Relaxed structures: P-4m2 Ga2AsP(100) [zincblende (110)] on Pmc21 AlGaN2(100) [wurtzite (11-20)]

4 cells of Ga2AsP(100) on 3 of AlGaN2(100), with [001] along [010]; the film is strained by −2.3% and −2.5% in the plane and +1.4% along its normal. The learned potential PET-MAD placed the film on the substrate, for up to three pairs of terminations. DFT then relaxed up to 6 Å on each side of the interface, with the rest of the substrate held and the rest of the film rigid, and the same atoms of each slab alone.

The interface (36 Al, 24 As, 84 Ga, 72 N and 24 P atoms), relaxed in r2SCAN+rVV10:
240
Lattice="0 5.4351 0 -15.2632 0 0 0 0 56" pbc="T T F"
N -12.029 1.844 7.428
N -6.941 1.844 7.428
N -1.853 1.844 7.428
N -14.574 3.591 7.428
N -9.486 3.591 7.428
N -4.398 3.591 7.428
Al -10.269 1.993 7.64
Al -5.181 1.993 7.64
Al -0.094 1.993 7.64
Al -12.814 3.441 7.643
Al -7.726 3.441 7.643
Al -2.639 3.441 7.643
Ga -12.71 0.9 8.944
Ga -7.622 0.9 8.944
Ga -2.534 0.9 8.944
Ga -15.253 4.534 8.945
Ga -10.166 4.534 8.945
Ga -5.078 4.534 8.945
N -14.666 0.937 8.996
N -9.578 0.937 8.996
N -4.49 0.937 8.996
N -12.123 4.497 8.998
N -7.035 4.497 8.998
N -1.947 4.497 8.998
Al -15.261 1.819 10.586
N -12.069 1.841 10.562
Al -10.173 1.819 10.586
N -6.981 1.841 10.562
Al -5.085 1.819 10.586
N -1.893 1.841 10.562
N -14.613 3.593 10.562
Al -12.718 3.615 10.588
N -9.526 3.593 10.562
Al -7.63 3.615 10.588
N -4.438 3.593 10.562
Al -2.542 3.615 10.588
N -14.675 0.94 12.139
Ga -12.716 0.913 12.136
N -9.587 0.94 12.139
Ga -7.629 0.913 12.136
N -4.5 0.94 12.139
Ga -2.541 0.913 12.136
Ga -15.26 4.521 12.136
N -12.131 4.494 12.14
Ga -10.172 4.521 12.136
N -7.043 4.494 12.14
Ga -5.084 4.521 12.136
N -1.956 4.494 12.14
Al -10.176 1.816 13.705
Al -5.088 1.816 13.705
Al 0 1.816 13.705
N -12.064 1.854 13.705
N -6.976 1.854 13.705
N -1.889 1.854 13.705
N -14.608 3.581 13.705
Al -12.72 3.619 13.705
N -9.52 3.581 13.705
Al -7.632 3.619 13.705
N -4.433 3.581 13.705
Al -2.544 3.619 13.705
N -14.683 0.944 15.275
Ga -12.722 0.915 15.275
N -9.595 0.944 15.275
Ga -7.634 0.915 15.275
N -4.507 0.944 15.275
Ga -2.546 0.915 15.275
N -12.139 4.491 15.275
Ga -10.178 4.52 15.275
N -7.051 4.491 15.275
Ga -5.09 4.52 15.275
N -1.963 4.491 15.275
Ga -0.002 4.52 15.275
Al -10.176 1.816 16.846
Al -5.088 1.816 16.846
Al 0 1.816 16.846
N -12.064 1.854 16.846
N -6.976 1.854 16.846
N -1.889 1.854 16.846
N -14.608 3.581 16.846
Al -12.72 3.619 16.846
N -9.52 3.581 16.846
Al -7.632 3.619 16.846
N -4.433 3.581 16.846
Al -2.544 3.619 16.846
N -14.683 0.944 18.417
Ga -12.722 0.915 18.417
N -9.595 0.944 18.417
Ga -7.634 0.915 18.417
N -4.507 0.944 18.417
Ga -2.546 0.915 18.417
N -12.139 4.491 18.417
Ga -10.178 4.52 18.417
N -7.051 4.491 18.417
Ga -5.09 4.52 18.417
N -1.963 4.491 18.417
Ga -0.002 4.52 18.417
N -12.069 1.85 19.972
Al -10.171 1.812 19.986
Al -5.096 1.822 20.009
N -1.893 1.848 20.001
Al 0 1.827 19.975
N -6.976 1.851 19.966
N -14.614 3.593 19.988
Al -12.713 3.615 19.983
N -9.53 3.58 19.982
Al -7.634 3.611 19.966
N -4.432 3.598 20.021
Al -2.554 3.62 20.002
Ga -12.723 0.901 21.527
N -9.59 0.932 21.541
Ga -2.567 0.896 21.543
N -14.683 0.962 21.536
N -7.051 4.504 21.482
Ga -15.261 4.552 21.543
Ga -7.617 0.918 21.561
N -4.502 0.965 21.616
N -12.139 4.492 21.553
Ga -10.173 4.52 21.559
Ga -5.113 4.527 21.617
N -1.957 4.476 21.61
N -12.097 1.834 23.065
Al -10.207 1.788 23.104
N -1.833 1.808 23.148
Al -15.201 1.876 23.09
N -6.977 1.918 23.065
N -14.597 3.644 23.108
Al -12.704 3.592 23.101
N -9.58 3.556 23.126
Al -7.668 3.652 23.074
Al -5.115 1.871 23.206
N -4.391 3.627 23.243
Al -2.528 3.56 23.166
N -7.09 4.684 24.407
Ga -2.507 0.74 24.552
N -14.604 1.069 24.646
N -9.728 0.886 24.659
Ga -7.729 0.962 24.683
Ga -5.283 4.633 24.746
Ga -15.034 4.655 24.708
Ga -12.606 1.006 24.764
N -4.358 0.966 24.771
N -12.23 4.38 24.777
N -1.756 4.399 24.818
Ga -10.116 4.465 24.761
P -13.316 3.877 26.112
Ga -10.807 1.664 26.216
P -1.825 3.272 26.231
Ga -14.902 2.055 26.278
Ga -3.987 1.945 26.473
Ga -7.395 2.336 26.52
P -9.434 3.463 26.72
P -5.47 3.579 26.802
As -15.035 0.715 28.324
Ga -1.668 4.612 28.34
Ga -13.057 4.762 28.359
As -3.5 0.709 28.471
As -11.177 0.75 28.467
As -7.418 0.797 28.485
Ga -9.313 4.747 28.638
Ga -5.493 4.846 28.707
Ga -15.016 2.063 30.402
Ga -11.229 2.12 30.445
P -13.14 3.462 30.379
P -1.625 3.457 30.409
Ga -7.397 2.087 30.474
Ga -3.524 2.124 30.455
P -9.296 3.416 30.535
P -5.469 3.414 30.528
As -15.016 0.731 32.439
As -11.2 0.731 32.439
As -7.384 0.731 32.439
As -3.568 0.731 32.439
Ga -13.108 4.728 32.439
Ga -9.292 4.728 32.439
Ga -5.476 4.728 32.439
Ga -1.66 4.728 32.439
Ga -15.015 2.107 34.423
Ga -11.199 2.107 34.423
Ga -7.383 2.107 34.423
Ga -3.568 2.107 34.423
P -13.107 3.448 34.424
P -9.292 3.448 34.424
P -5.476 3.448 34.424
P -1.66 3.448 34.424
As -15.016 0.731 36.408
As -11.2 0.731 36.408
As -7.384 0.731 36.408
As -3.568 0.731 36.408
Ga -13.108 4.728 36.408
Ga -9.292 4.728 36.408
Ga -5.476 4.728 36.408
Ga -1.66 4.728 36.408
Ga -15.015 2.107 38.392
Ga -11.199 2.107 38.392
Ga -7.383 2.107 38.392
Ga -3.568 2.107 38.392
P -13.107 3.448 38.393
P -9.292 3.448 38.393
P -5.476 3.448 38.393
P -1.66 3.448 38.393
As -15.016 0.731 40.377
As -11.2 0.731 40.377
As -7.384 0.731 40.377
As -3.568 0.731 40.377
Ga -13.108 4.728 40.377
Ga -9.292 4.728 40.377
Ga -5.476 4.728 40.377
Ga -1.66 4.728 40.377
Ga -15.015 2.107 42.361
Ga -11.199 2.107 42.361
Ga -7.383 2.107 42.361
Ga -3.568 2.107 42.361
P -13.107 3.448 42.361
P -9.292 3.448 42.361
P -5.476 3.448 42.361
P -1.66 3.448 42.361
Ga -13.104 4.759 44.308
Ga -9.288 4.759 44.308
Ga -5.472 4.759 44.308
Ga -1.657 4.759 44.308
As -15.012 0.771 44.378
As -11.196 0.771 44.378
As -7.381 0.771 44.378
As -3.565 0.771 44.378
P -13.103 3.459 46.278
P -9.287 3.459 46.278
P -5.471 3.459 46.278
P -1.655 3.459 46.278
Ga -15.009 2.106 46.449
Ga -11.194 2.106 46.449
Ga -7.378 2.106 46.449
Ga -3.562 2.106 46.449
Ga -13.109 5.165 47.855
Ga -9.293 5.165 47.855
Ga -5.478 5.165 47.855
Ga -1.662 5.165 47.855
As -15.017 0.925 48.617
As -11.201 0.925 48.617
As -7.385 0.925 48.617
As -3.569 0.925 48.617

The strained slab of P-4m2 Ga2AsP(100) [zincblende (110)] alone (24 As, 48 Ga and 24 P atoms), relaxed in r2SCAN+rVV10:
96
Lattice="0 5.4351 0 -15.2632 0 0 0 0 35.84" pbc="T T F"
P -13.128 3.649 6.754
P -9.312 3.648 6.755
P -5.496 3.649 6.755
P -1.68 3.649 6.754
Ga -15.037 2.493 7.318
Ga -11.221 2.493 7.318
Ga -7.404 2.493 7.318
Ga -3.588 2.493 7.318
As -15.035 0.734 8.935
As -11.219 0.733 8.935
As -7.403 0.734 8.935
As -3.587 0.734 8.935
Ga -13.127 4.718 8.874
Ga -9.311 4.718 8.874
Ga -5.495 4.718 8.874
Ga -1.679 4.718 8.873
Ga -15.037 2.124 10.928
Ga -11.221 2.124 10.928
Ga -7.405 2.124 10.928
Ga -3.59 2.124 10.928
P -13.129 3.474 10.906
P -9.314 3.474 10.906
P -5.498 3.474 10.906
P -1.682 3.474 10.906
As -15.039 0.741 12.9
As -11.223 0.741 12.9
As -7.407 0.741 12.9
As -3.591 0.741 12.9
Ga -13.131 4.738 12.9
Ga -9.315 4.738 12.9
Ga -5.499 4.738 12.9
Ga -1.683 4.738 12.9
Ga -15.038 2.118 14.884
Ga -11.223 2.118 14.884
Ga -7.407 2.118 14.884
Ga -3.591 2.118 14.884
P -13.131 3.459 14.885
P -9.315 3.459 14.885
P -5.499 3.459 14.885
P -1.683 3.459 14.885
As -15.039 0.741 16.869
As -11.223 0.741 16.869
As -7.407 0.741 16.869
As -3.591 0.741 16.869
Ga -13.131 4.738 16.869
Ga -9.315 4.738 16.869
Ga -5.499 4.738 16.869
Ga -1.683 4.738 16.869
Ga -15.038 2.118 18.853
Ga -11.223 2.118 18.853
Ga -7.407 2.118 18.853
Ga -3.591 2.118 18.853
P -13.131 3.459 18.853
P -9.315 3.459 18.853
P -5.499 3.459 18.853
P -1.683 3.459 18.853
As -15.039 0.741 20.838
As -11.223 0.741 20.838
As -7.407 0.741 20.838
As -3.591 0.741 20.838
Ga -13.131 4.738 20.838
Ga -9.315 4.738 20.838
Ga -5.499 4.738 20.838
Ga -1.683 4.738 20.838
Ga -15.038 2.118 22.822
Ga -11.223 2.118 22.822
Ga -7.407 2.118 22.822
Ga -3.591 2.118 22.822
P -13.131 3.459 22.822
P -9.315 3.459 22.822
P -5.499 3.459 22.822
P -1.683 3.459 22.822
As -15.035 0.782 24.839
As -11.22 0.782 24.839
As -7.404 0.782 24.839
As -3.588 0.782 24.839
Ga -13.127 4.769 24.769
Ga -9.311 4.769 24.769
Ga -5.495 4.769 24.769
Ga -1.68 4.769 24.769
P -13.126 3.469 26.739
P -9.31 3.469 26.739
P -5.494 3.469 26.739
P -1.678 3.469 26.739
Ga -15.033 2.117 26.91
Ga -11.217 2.117 26.91
Ga -7.401 2.117 26.91
Ga -3.585 2.117 26.91
Ga -13.132 5.175 28.316
Ga -9.316 5.175 28.316
Ga -5.501 5.175 28.316
Ga -1.685 5.175 28.316
As -15.04 0.936 29.077
As -11.224 0.936 29.077
As -7.408 0.936 29.077
As -3.592 0.936 29.077

The interface (36 Al, 24 As, 84 Ga, 72 N and 24 P atoms), relaxed in r2SCAN+rVV10:
240
Lattice="0 5.4351 0 -15.2632 0 0 0 0 56" pbc="T T F"
N -14.648 0.947 7.444
N -9.56 0.947 7.444
N -4.472 0.947 7.444
N -12.105 4.485 7.444
N -7.017 4.485 7.444
N -1.93 4.485 7.444
Ga -12.839 0.736 7.624
Ga -7.752 0.736 7.624
Ga -2.664 0.736 7.624
Ga -10.296 4.695 7.623
Ga -5.208 4.695 7.623
Ga -0.12 4.695 7.623
Al -15.259 1.836 8.951
N -12.06 1.845 8.976
Al -10.171 1.836 8.951
N -6.972 1.845 8.976
Al -5.084 1.836 8.951
N -1.884 1.845 8.976
N -14.607 3.588 8.977
Al -12.718 3.597 8.95
N -9.519 3.588 8.977
Al -7.631 3.597 8.95
N -4.431 3.588 8.977
Al -2.543 3.597 8.95
Ga -12.723 0.906 10.577
Ga -7.635 0.906 10.577
Ga -2.547 0.906 10.577
N -14.685 0.953 10.554
N -9.597 0.953 10.554
N -4.509 0.953 10.554
N -12.142 4.481 10.553
Ga -10.18 4.528 10.577
N -7.054 4.481 10.553
Ga -5.092 4.528 10.577
N -1.966 4.481 10.553
Ga -0.004 4.528 10.577
N -12.069 1.85 12.127
Al -10.177 1.818 12.128
N -6.981 1.85 12.127
Al -5.09 1.818 12.128
N -1.894 1.85 12.127
Al -0.002 1.818 12.128
N -14.614 3.585 12.127
Al -12.722 3.617 12.128
N -9.526 3.585 12.127
Al -7.634 3.617 12.128
N -4.438 3.585 12.127
Al -2.546 3.617 12.128
N -14.683 0.944 13.696
Ga -12.722 0.915 13.696
N -9.595 0.944 13.696
Ga -7.634 0.915 13.696
N -4.507 0.944 13.696
Ga -2.546 0.915 13.696
N -12.139 4.491 13.696
Ga -10.178 4.52 13.696
N -7.051 4.491 13.696
Ga -5.09 4.52 13.696
N -1.963 4.491 13.696
Ga -0.002 4.52 13.696
Al -10.176 1.816 15.267
Al -5.088 1.816 15.267
Al 0 1.816 15.267
N -12.064 1.854 15.267
N -6.976 1.854 15.267
N -1.889 1.854 15.267
N -14.608 3.581 15.267
Al -12.72 3.619 15.267
N -9.52 3.581 15.267
Al -7.632 3.619 15.267
N -4.433 3.581 15.267
Al -2.544 3.619 15.267
N -14.683 0.944 16.837
Ga -12.722 0.915 16.837
N -9.595 0.944 16.837
Ga -7.634 0.915 16.837
N -4.507 0.944 16.837
Ga -2.546 0.915 16.837
N -12.139 4.491 16.837
Ga -10.178 4.52 16.837
N -7.051 4.491 16.837
Ga -5.09 4.52 16.837
N -1.963 4.491 16.837
Ga -0.002 4.52 16.837
Al -10.176 1.816 18.408
Al -5.088 1.816 18.408
Al 0 1.816 18.408
N -12.064 1.854 18.408
N -6.976 1.854 18.408
N -1.889 1.854 18.408
N -14.608 3.581 18.408
Al -12.72 3.619 18.408
N -9.52 3.581 18.408
Al -7.632 3.619 18.408
N -4.433 3.581 18.408
Al -2.544 3.619 18.408
N -14.684 0.935 19.969
Ga -12.718 0.911 19.965
Ga -7.641 0.916 19.99
N -4.508 0.95 19.98
Ga -2.539 0.908 19.969
N -9.583 0.953 20.008
Ga -15.257 4.519 19.974
N -12.125 4.499 19.95
Ga -10.179 4.521 20.007
N -7.05 4.489 19.992
Ga -5.092 4.531 19.963
N -1.96 4.495 19.958
Al -15.255 1.811 21.544
Al -5.077 1.843 21.54
N -1.892 1.848 21.539
N -12.063 1.859 21.482
N -14.605 3.574 21.525
Al -12.705 3.622 21.522
N -4.436 3.606 21.53
Al -2.543 3.608 21.506
Al -10.189 1.829 21.599
N -6.972 1.836 21.606
N -9.517 3.609 21.623
Al -7.638 3.609 21.553
N -1.978 4.472 23.044
N -12.15 4.56 23.038
N -14.741 0.92 23.111
Ga -2.511 0.883 23.088
Ga -12.754 0.951 23.098
N -4.472 1.006 23.108
N -6.973 4.458 23.14
Ga -0.014 4.498 23.099
Ga -5.016 4.588 23.089
Ga -7.623 0.859 23.158
N -9.541 0.973 23.22
Ga -10.221 4.561 23.227
N -12.081 2.02 24.426
Al -7.559 3.473 24.584
Al -12.844 3.629 24.59
Al -15.238 1.77 24.727
Al -10.327 1.946 24.707
Al -4.87 1.945 24.687
N -14.75 3.542 24.664
N -4.36 3.723 24.669
Al -2.438 3.659 24.678
N -1.977 1.737 24.785
N -9.364 3.606 24.801
N -6.782 1.764 24.864
P -3.105 1.204 26.112
P -6.834 0.544 26.209
Ga -0.653 4.428 26.206
Ga -4.633 4.771 26.284
Ga -9.079 4.624 26.496
Ga -12.42 5.011 26.469
P -14.454 0.746 26.672
P -10.51 0.865 26.772
Ga -6.692 1.873 28.342
As -4.797 3.421 28.325
Ga -2.809 2.036 28.381
As -8.528 3.401 28.478
As -12.447 3.499 28.468
As -0.934 3.464 28.461
Ga -14.34 2.003 28.602
Ga -10.532 2.099 28.699
P -6.651 0.721 30.41
P -2.901 0.724 30.386
Ga -4.779 4.766 30.406
Ga -0.985 4.818 30.444
P -14.323 0.691 30.522
P -10.501 0.675 30.526
Ga -12.433 4.781 30.462
Ga -8.555 4.827 30.456
Ga -14.318 1.993 32.437
Ga -10.503 1.993 32.437
Ga -6.687 1.993 32.437
Ga -2.871 1.993 32.437
As -12.411 3.431 32.437
As -8.595 3.431 32.437
As -4.779 3.431 32.437
As -0.963 3.431 32.437
P -14.318 0.713 34.422
P -10.502 0.713 34.422
P -6.686 0.713 34.422
P -2.871 0.713 34.422
Ga -12.41 4.808 34.421
Ga -8.594 4.808 34.421
Ga -4.778 4.808 34.421
Ga -0.963 4.808 34.421
Ga -14.318 1.993 36.406
Ga -10.503 1.993 36.406
Ga -6.687 1.993 36.406
Ga -2.871 1.993 36.406
As -12.411 3.431 36.406
As -8.595 3.431 36.406
As -4.779 3.431 36.406
As -0.963 3.431 36.406
P -14.318 0.713 38.391
P -10.502 0.713 38.391
P -6.686 0.713 38.391
P -2.871 0.713 38.391
Ga -12.41 4.808 38.39
Ga -8.594 4.808 38.39
Ga -4.778 4.808 38.39
Ga -0.963 4.808 38.39
Ga -14.318 1.993 40.375
Ga -10.503 1.993 40.375
Ga -6.687 1.993 40.375
Ga -2.871 1.993 40.375
As -12.411 3.431 40.375
As -8.595 3.431 40.375
As -4.779 3.431 40.375
As -0.963 3.431 40.375
P -14.318 0.713 42.359
P -10.502 0.713 42.359
P -6.686 0.713 42.359
P -2.871 0.713 42.359
Ga -12.41 4.808 42.359
Ga -8.594 4.808 42.359
Ga -4.778 4.808 42.359
Ga -0.963 4.808 42.359
Ga -14.315 2.024 44.306
Ga -10.499 2.024 44.306
Ga -6.683 2.024 44.306
Ga -2.867 2.024 44.306
As -12.407 3.471 44.376
As -8.591 3.471 44.376
As -4.776 3.471 44.376
As -0.96 3.471 44.376
P -14.313 0.724 46.276
P -10.498 0.724 46.276
P -6.682 0.724 46.276
P -2.866 0.724 46.276
Ga -12.404 4.806 46.447
Ga -8.588 4.806 46.447
Ga -4.773 4.806 46.447
Ga -0.957 4.806 46.447
Ga -14.32 2.43 47.853
Ga -10.504 2.43 47.853
Ga -6.688 2.43 47.853
Ga -2.873 2.43 47.853
As -12.411 3.626 48.614
As -8.596 3.626 48.614
As -4.78 3.626 48.614
As -0.964 3.626 48.614

The interface (36 Al, 24 As, 84 Ga, 72 N and 24 P atoms), relaxed in r2SCAN+rVV10:
240
Lattice="0 5.4351 0 -15.2632 0 0 0 0 56" pbc="T T F"
N -12.029 1.844 7.441
N -6.941 1.844 7.441
N -1.853 1.844 7.441
N -14.574 3.591 7.441
N -9.486 3.591 7.441
N -4.398 3.591 7.441
Al -10.269 1.993 7.653
Al -5.181 1.993 7.653
Al -0.094 1.993 7.653
Al -12.814 3.441 7.656
Al -7.726 3.441 7.656
Al -2.639 3.441 7.656
N -14.666 0.937 9.009
Ga -12.71 0.9 8.957
N -9.578 0.937 9.009
Ga -7.622 0.9 8.957
N -4.49 0.937 9.009
Ga -2.534 0.9 8.957
Ga -15.253 4.534 8.959
N -12.123 4.497 9.011
Ga -10.166 4.534 8.959
N -7.035 4.497 9.011
Ga -5.078 4.534 8.959
N -1.947 4.497 9.011
Al -15.261 1.819 10.6
N -12.069 1.841 10.575
Al -10.173 1.819 10.6
N -6.981 1.841 10.575
Al -5.085 1.819 10.6
N -1.893 1.841 10.575
N -14.613 3.593 10.575
Al -12.718 3.615 10.601
N -9.526 3.593 10.575
Al -7.63 3.615 10.601
N -4.438 3.593 10.575
Al -2.542 3.615 10.601
Ga -12.716 0.913 12.149
Ga -7.629 0.913 12.149
Ga -2.541 0.913 12.149
Ga -15.26 4.521 12.149
Ga -10.172 4.521 12.149
Ga -5.084 4.521 12.149
N -14.675 0.94 12.153
N -9.587 0.94 12.153
N -4.5 0.94 12.153
N -12.131 4.494 12.153
N -7.043 4.494 12.153
N -1.956 4.494 12.153
Al -10.176 1.816 13.718
Al -5.088 1.816 13.718
Al 0 1.816 13.718
N -12.064 1.854 13.718
N -6.976 1.854 13.718
N -1.889 1.854 13.718
N -14.608 3.581 13.718
Al -12.72 3.619 13.718
N -9.52 3.581 13.718
Al -7.632 3.619 13.718
N -4.433 3.581 13.718
Al -2.544 3.619 13.718
N -14.683 0.944 15.289
Ga -12.722 0.915 15.289
N -9.595 0.944 15.289
Ga -7.634 0.915 15.289
N -4.507 0.944 15.289
Ga -2.546 0.915 15.289
N -12.139 4.491 15.289
Ga -10.178 4.52 15.289
N -7.051 4.491 15.289
Ga -5.09 4.52 15.289
N -1.963 4.491 15.289
Ga -0.002 4.52 15.289
Al -10.176 1.816 16.859
Al -5.088 1.816 16.859
Al 0 1.816 16.859
N -12.064 1.854 16.859
N -6.976 1.854 16.859
N -1.889 1.854 16.859
N -14.608 3.581 16.859
Al -12.72 3.619 16.859
N -9.52 3.581 16.859
Al -7.632 3.619 16.859
N -4.433 3.581 16.859
Al -2.544 3.619 16.859
N -14.683 0.944 18.43
Ga -12.722 0.915 18.43
N -9.595 0.944 18.43
Ga -7.634 0.915 18.43
N -4.507 0.944 18.43
Ga -2.546 0.915 18.43
N -12.139 4.491 18.43
Ga -10.178 4.52 18.43
N -7.051 4.491 18.43
Ga -5.09 4.52 18.43
N -1.963 4.491 18.43
Ga -0.002 4.52 18.43
N -12.07 1.847 20.016
Al -10.176 1.824 19.994
N -6.981 1.849 19.986
Al -5.082 1.814 20
N -1.889 1.849 19.988
Al -0.009 1.821 20.026
N -14.607 3.596 20.03
Al -12.729 3.62 20.013
N -9.528 3.591 20
Al -7.628 3.614 19.991
N -4.441 3.58 19.988
Al -2.546 3.611 19.977
Ga -7.636 0.9 21.54
N -1.962 4.505 21.489
Ga -12.742 0.899 21.56
N -4.501 0.937 21.558
Ga -2.528 0.92 21.593
N -14.68 0.965 21.64
N -9.597 0.961 21.562
N -12.134 4.479 21.615
Ga -10.175 4.548 21.555
N -7.051 4.493 21.551
Ga -5.087 4.526 21.557
Ga -0.027 4.526 21.622
N -7.008 1.833 23.08
Al -5.116 1.8 23.123
Al -10.114 1.872 23.124
N -1.896 1.922 23.113
N -9.505 3.636 23.118
Al -7.614 3.591 23.098
N -4.488 3.565 23.114
Al -2.585 3.656 23.079
N -12.01 1.815 23.166
Al -0.033 1.87 23.235
N -14.567 3.622 23.242
Al -12.702 3.569 23.177
N -2.001 4.7 24.391
Ga -12.691 0.748 24.564
N -4.644 0.918 24.69
Ga -2.653 0.96 24.729
N -9.516 1.062 24.694
N -7.093 4.416 24.717
Ga -5.043 4.494 24.723
Ga -9.966 4.642 24.707
Ga -0.198 4.627 24.716
N -14.54 0.961 24.814
Ga -7.512 0.972 24.757
N -11.934 4.426 24.783
As -8.227 3.858 26.232
Ga -5.793 1.652 26.287
Ga -9.809 1.958 26.378
As -12.015 3.24 26.364
Ga -14.21 1.857 26.567
Ga -2.332 2.165 26.701
As -4.347 3.493 26.762
As -0.43 3.595 26.851
P -9.945 0.729 28.429
Ga -11.85 4.757 28.441
Ga -7.955 4.903 28.479
P -13.701 0.729 28.562
P -6.099 0.807 28.557
P -2.333 0.811 28.659
Ga -4.245 4.882 28.679
Ga -0.414 4.946 28.771
Ga -13.714 2.048 30.549
Ga -9.934 1.998 30.499
Ga -6.137 2.047 30.546
As -11.812 3.483 30.503
As -8.052 3.488 30.477
Ga -2.33 2.043 30.602
As -0.391 3.442 30.617
As -4.224 3.469 30.606
P -13.752 0.756 32.537
P -9.936 0.756 32.537
P -6.12 0.756 32.537
P -2.304 0.756 32.537
Ga -11.844 4.851 32.537
Ga -8.028 4.851 32.537
Ga -4.212 4.851 32.537
Ga -0.396 4.851 32.537
Ga -13.752 2.036 34.521
Ga -9.936 2.036 34.521
Ga -6.121 2.036 34.521
Ga -2.305 2.036 34.521
As -11.844 3.474 34.521
As -8.029 3.474 34.521
As -4.213 3.474 34.521
As -0.397 3.474 34.521
P -13.752 0.756 36.506
P -9.936 0.756 36.506
P -6.12 0.756 36.506
P -2.304 0.756 36.506
Ga -11.844 4.851 36.505
Ga -8.028 4.851 36.505
Ga -4.212 4.851 36.505
Ga -0.396 4.851 36.505
Ga -13.752 2.036 38.49
Ga -9.936 2.036 38.49
Ga -6.121 2.036 38.49
Ga -2.305 2.036 38.49
As -11.844 3.474 38.49
As -8.029 3.474 38.49
As -4.213 3.474 38.49
As -0.397 3.474 38.49
P -13.752 0.756 40.475
P -9.936 0.756 40.475
P -6.12 0.756 40.475
P -2.304 0.756 40.475
Ga -11.844 4.851 40.474
Ga -8.028 4.851 40.474
Ga -4.212 4.851 40.474
Ga -0.396 4.851 40.474
Ga -13.752 2.036 42.459
Ga -9.936 2.036 42.459
Ga -6.121 2.036 42.459
Ga -2.305 2.036 42.459
As -11.844 3.474 42.459
As -8.029 3.474 42.459
As -4.213 3.474 42.459
As -0.397 3.474 42.459
Ga -11.842 4.857 44.428
Ga -8.027 4.857 44.428
Ga -4.211 4.857 44.428
Ga -0.395 4.857 44.428
P -13.751 0.772 44.45
P -9.935 0.772 44.45
P -6.119 0.772 44.45
P -2.303 0.772 44.45
As -11.84 3.471 46.419
As -8.024 3.471 46.419
As -4.208 3.471 46.419
As -0.393 3.471 46.419
Ga -13.747 2.027 46.481
Ga -9.931 2.027 46.481
Ga -6.116 2.027 46.481
Ga -2.3 2.027 46.481
Ga -11.846 5.223 48.039
Ga -8.03 5.223 48.039
Ga -4.215 5.223 48.039
Ga -0.399 5.223 48.039
P -13.753 0.945 48.596
P -9.937 0.945 48.596
P -6.121 0.945 48.596
P -2.305 0.945 48.596

The strained slab of P-4m2 Ga2AsP(100) [zincblende (110)] alone (24 As, 48 Ga and 24 P atoms), relaxed in r2SCAN+rVV10:
96
Lattice="0 5.4351 0 -15.2632 0 0 0 0 35.84" pbc="T T F"
As -11.866 3.687 6.764
As -8.049 3.685 6.761
As -4.233 3.688 6.765
As -0.418 3.686 6.764
Ga -13.774 2.489 7.523
Ga -9.958 2.489 7.522
Ga -6.142 2.488 7.522
Ga -2.327 2.489 7.523
Ga -11.858 4.864 8.93
Ga -8.043 4.863 8.929
Ga -4.227 4.865 8.932
Ga -0.41 4.864 8.931
P -13.767 0.782 9.099
P -9.951 0.782 9.098
P -6.136 0.783 9.098
P -2.32 0.782 9.1
As -11.86 3.527 11
As -8.045 3.528 11.001
As -4.23 3.529 11.001
As -0.412 3.528 11.001
Ga -13.769 2.079 11.07
Ga -9.952 2.078 11.07
Ga -6.136 2.08 11.072
Ga -2.321 2.08 11.072
P -13.771 0.77 13.019
P -9.955 0.77 13.019
P -6.139 0.77 13.019
P -2.324 0.77 13.019
Ga -11.863 4.864 13.019
Ga -8.047 4.864 13.019
Ga -4.231 4.864 13.019
Ga -0.416 4.864 13.019
Ga -13.771 2.05 15.004
Ga -9.956 2.05 15.004
Ga -6.14 2.05 15.004
Ga -2.324 2.05 15.004
As -11.864 3.488 15.004
As -8.048 3.488 15.004
As -4.232 3.488 15.004
As -0.416 3.488 15.004
P -13.771 0.77 16.988
P -9.955 0.77 16.988
P -6.139 0.77 16.988
P -2.324 0.77 16.988
Ga -11.863 4.864 16.988
Ga -8.047 4.864 16.988
Ga -4.231 4.864 16.988
Ga -0.416 4.864 16.988
Ga -13.771 2.05 18.972
Ga -9.956 2.05 18.972
Ga -6.14 2.05 18.972
Ga -2.324 2.05 18.972
As -11.864 3.488 18.972
As -8.048 3.488 18.972
As -4.232 3.488 18.972
As -0.416 3.488 18.972
P -13.771 0.77 20.957
P -9.955 0.77 20.957
P -6.139 0.77 20.957
P -2.324 0.77 20.957
Ga -11.863 4.864 20.956
Ga -8.047 4.864 20.956
Ga -4.231 4.864 20.956
Ga -0.416 4.864 20.956
Ga -13.771 2.05 22.941
Ga -9.956 2.05 22.941
Ga -6.14 2.05 22.941
Ga -2.324 2.05 22.941
As -11.864 3.488 22.941
As -8.048 3.488 22.941
As -4.232 3.488 22.941
As -0.416 3.488 22.941
P -13.77 0.786 24.932
P -9.954 0.786 24.932
P -6.138 0.786 24.932
P -2.322 0.786 24.932
Ga -11.861 4.871 24.911
Ga -8.046 4.871 24.911
Ga -4.23 4.871 24.911
Ga -0.414 4.871 24.911
As -11.859 3.485 26.901
As -8.043 3.485 26.901
As -4.228 3.485 26.901
As -0.412 3.485 26.901
Ga -13.766 2.041 26.964
Ga -9.951 2.041 26.964
Ga -6.135 2.041 26.964
Ga -2.319 2.041 26.964
Ga -11.865 5.237 28.521
Ga -8.05 5.237 28.521
Ga -4.234 5.237 28.521
Ga -0.418 5.237 28.521
P -13.772 0.959 29.079
P -9.956 0.959 29.079
P -6.14 0.959 29.079
P -2.325 0.959 29.079
